Relaxed surfaces of VScO3 (Ibca)

Miller indices refer to the conventional cell with roughly a = 9.6 Å, b = 9.6 Å, c = 9.6 Å. A slab's termination, or an adsorbate's site, needn't be the most stable one. Unless it was free, the lattice is the bulk crystal's, which may come from another functional.

A (111) slab with H2O added as an adsorbate (H2O73Sc24V24, net moment 48 μB), relaxed in r2SCAN+U with the first 40 atoms held:
123
Lattice="13.5407 0 0 -6.7662 11.8425 0 0 0 22.4714" pbc="T T F"
O 5.202 11.188 6.243
O -0.057 2.12 6.313
O -5.225 11.054 6.338
O 6.631 8.218 6.493
O 3.518 1.995 6.639
O 6.495 2.235 6.652
O 10.335 2.386 6.652
O 8.537 4.992 6.667
O 5.17 5.246 6.673
O -1.709 11.318 6.745
O -1.947 4.867 6.775
O 3.675 7.967 6.76
Sc 8.452 2.959 7.035
Sc 6.969 6.295 7.02
V -0.006 0.175 7.091
Sc 10.511 0.408 7.141
V 4.83 3.314 7.106
V 8.155 9.278 7.135
V 6.638 0.43 7.248
Sc 1.655 2.767 7.155
Sc 5.1 9.392 7.247
Sc 3.162 0.039 7.325
V -1.438 3.022 7.342
V -3.399 5.99 7.264
V 3.526 6.148 7.285
Sc -0.352 5.954 7.495
O 1.502 6.864 7.544
O -1.888 7.384 7.494
V 2.067 8.845 7.524
Sc -1.644 9.406 7.502
O 0.381 9.836 7.593
O 8.5 0.869 7.801
O 3.04 4.261 7.794
O 8.702 7.396 7.771
O 3.278 10.347 7.914
O 0.324 4.074 8.035
O -3.655 9.813 8.011
O 12.06 1.074 8.232
O 6.775 10.239 8.22
O 1.512 1.102 8.268
O 5.282 3.208 8.996
O 8.292 3.3 9.006
O 6.631 6.051 9.013
O 6.458 0.286 9.213
O -3.264 5.868 9.283
O 3.634 6.368 9.299
O 3.673 0.126 9.444
O -1.799 3.456 9.404
O -0.341 6.198 9.484
O 1.884 8.838 9.519
O 4.842 8.811 9.457
O -1.527 9.238 9.506
V 8.219 1.278 9.776
Sc 3.603 4.319 9.79
Sc 1.645 6.805 9.802
Sc 8.468 6.891 9.761
V -1.964 7.308 9.798
Sc 0.315 10.209 9.762
V -0.007 4.159 9.986
V 6.765 4.156 9.981
V -3.393 10.078 9.985
V 3.378 10.074 9.989
V 1.948 1.006 10.174
Sc 5.054 1.425 10.211
Sc 11.882 1.516 10.197
Sc 9.922 3.998 10.181
V 5.304 7.038 10.188
Sc 6.44 9.948 10.202
O 0.328 2.121 10.491
O -3.69 8.188 10.528
O -5.261 10.92 10.464
O 1.914 11.348 10.512
O 4.869 11.32 10.461
O 1.784 4.861 10.573
O 9.888 1.948 10.673
O 3.247 2.448 10.689
O 7.066 8.032 10.756
O 6.896 2.264 10.955
O 5.239 5.01 10.956
O 8.242 5.104 10.973
O -1.525 7.21 11.704
O -0.03 9.931 11.741
O 1.488 7.254 11.772
O -0.339 4.242 11.937
O -3.133 10.346 11.959
O 3.473 9.805 12.072
O 4.819 0.921 12.2
O 10.488 4.055 12.178
O 5.02 7.441 12.156
O 12.024 1.445 12.431
O 6.373 10.299 12.381
O 1.871 0.93 12.477
Sc 0.335 2.36 12.477
Sc -5.14 10.75 12.469
V 4.689 11.303 12.456
V 1.427 5.295 12.629
Sc -3.182 8.275 12.645
V 9.999 2.167 12.684
V 3.38 2.327 12.71
V 6.875 7.904 12.726
Sc 1.65 10.78 12.702
Sc -1.665 5.549 12.822
V -1.403 10.883 12.836
Sc 6.557 2.023 12.95
V 8.695 5.006 12.866
Sc 5.087 5.35 12.922
Sc 3.07 7.91 12.903
V -0.014 8.15 12.863
O 9.844 0.351 13.212
O 1.925 3.442 13.207
O 8.468 8.841 13.228
O 8.355 3.073 13.299
O 4.99 3.321 13.308
O 3.201 5.893 13.307
O 7.032 6.089 13.317
O -3.529 6.321 13.336
O 6.888 0.102 13.477
O -1.563 9.103 13.627
O 0.048 6.195 13.669
O 1.499 9.015 13.754
O 3.514 8.216 15.133
H 2.612 8.62 15.114
H 3.417 7.376 15.595

A (111) slab with H2O added as an adsorbate (H2O73Sc24V24, net moment 48 μB), relaxed in r2SCAN+U with the first 40 atoms held:
123
Lattice="13.5407 0 0 -6.7662 11.8425 0 0 0 22.4714" pbc="T T F"
O 5.202 11.188 6.243
O -0.057 2.12 6.313
O -5.225 11.054 6.338
O 6.631 8.218 6.493
O 3.518 1.995 6.639
O 6.495 2.235 6.652
O 10.335 2.386 6.652
O 8.537 4.992 6.667
O 5.17 5.246 6.673
O -1.709 11.318 6.745
O -1.947 4.867 6.775
O 3.675 7.967 6.76
Sc 8.452 2.959 7.035
Sc 6.969 6.295 7.02
V -0.006 0.175 7.091
Sc 10.511 0.408 7.141
V 4.83 3.314 7.106
V 8.155 9.278 7.135
V 6.638 0.43 7.248
Sc 1.655 2.767 7.155
Sc 5.1 9.392 7.247
Sc 3.162 0.039 7.325
V -1.438 3.022 7.342
V -3.399 5.99 7.264
V 3.526 6.148 7.285
Sc -0.352 5.954 7.495
O 1.502 6.864 7.544
O -1.888 7.384 7.494
V 2.067 8.845 7.524
Sc -1.644 9.406 7.502
O 0.381 9.836 7.593
O 8.5 0.869 7.801
O 3.04 4.261 7.794
O 8.702 7.396 7.771
O 3.278 10.347 7.914
O 0.324 4.074 8.035
O -3.655 9.813 8.011
O 12.06 1.074 8.232
O 6.775 10.239 8.22
O 1.512 1.102 8.268
O 5.28 3.201 8.998
O 8.278 3.298 9.002
O 6.634 6.047 9.011
O 6.449 0.284 9.213
O -3.257 5.875 9.287
O 3.645 6.367 9.288
O -1.794 3.459 9.399
O 3.651 0.125 9.465
O -0.328 6.202 9.478
O 1.885 8.836 9.52
O 4.842 8.807 9.451
O -1.53 9.222 9.521
Sc 1.65 6.807 9.747
V 8.217 1.279 9.781
Sc 3.627 4.313 9.777
Sc 8.477 6.893 9.76
Sc 0.309 10.211 9.756
V -1.945 7.285 9.878
V -0.009 4.164 9.973
V 6.763 4.156 9.985
V -3.401 10.078 10.002
V 3.383 10.082 9.98
Sc 9.916 3.994 10.149
V 1.9 1.042 10.212
Sc 5.038 1.415 10.217
Sc 11.905 1.52 10.203
V 5.311 7.04 10.182
Sc 6.446 9.944 10.201
O 4.881 11.307 10.448
O -5.275 10.941 10.494
O 1.907 11.343 10.516
O 0.314 2.169 10.577
O 1.816 4.878 10.558
O -3.678 8.172 10.574
O 9.882 1.941 10.662
O 3.237 2.454 10.699
O 7.069 8.029 10.749
O 6.883 2.261 10.956
O 5.237 5.017 10.958
O 8.235 5.107 10.965
O 1.447 7.224 11.733
O -0.049 9.94 11.738
O -1.512 7.121 11.803
O -0.289 4.379 11.877
O 3.465 9.809 12.047
O -3.143 10.341 11.979
O 10.467 4.053 12.116
O 5.003 7.447 12.148
O 4.797 0.918 12.213
O 11.984 1.391 12.358
O 6.364 10.242 12.397
V 4.697 11.299 12.441
V 1.522 5.281 12.517
Sc -5.144 10.771 12.495
O 1.8 0.962 12.56
V 10.047 2.158 12.689
V 3.345 2.306 12.713
Sc 0.192 2.515 12.674
V 6.87 7.938 12.719
Sc -3.168 8.224 12.672
Sc 1.654 10.791 12.702
Sc 3.006 7.928 12.802
V -0.04 8.191 12.821
V -1.417 10.896 12.841
Sc 6.553 2.038 12.95
V 8.673 4.991 12.857
Sc 5.087 5.367 12.928
Sc -1.726 5.302 13.017
O 9.847 0.337 13.22
O 1.942 3.499 13.183
O 8.475 8.828 13.239
O 8.358 3.074 13.292
O 4.972 3.334 13.289
O 3.187 5.955 13.348
O 7.018 6.101 13.304
O -3.527 6.259 13.402
O 6.884 0.109 13.47
O -1.553 9.108 13.643
O 1.528 8.974 13.7
O 0.122 6.269 13.806
O -1.122 3.553 14.164
H 0.42 6.298 14.719
H -1.061 3.467 15.117
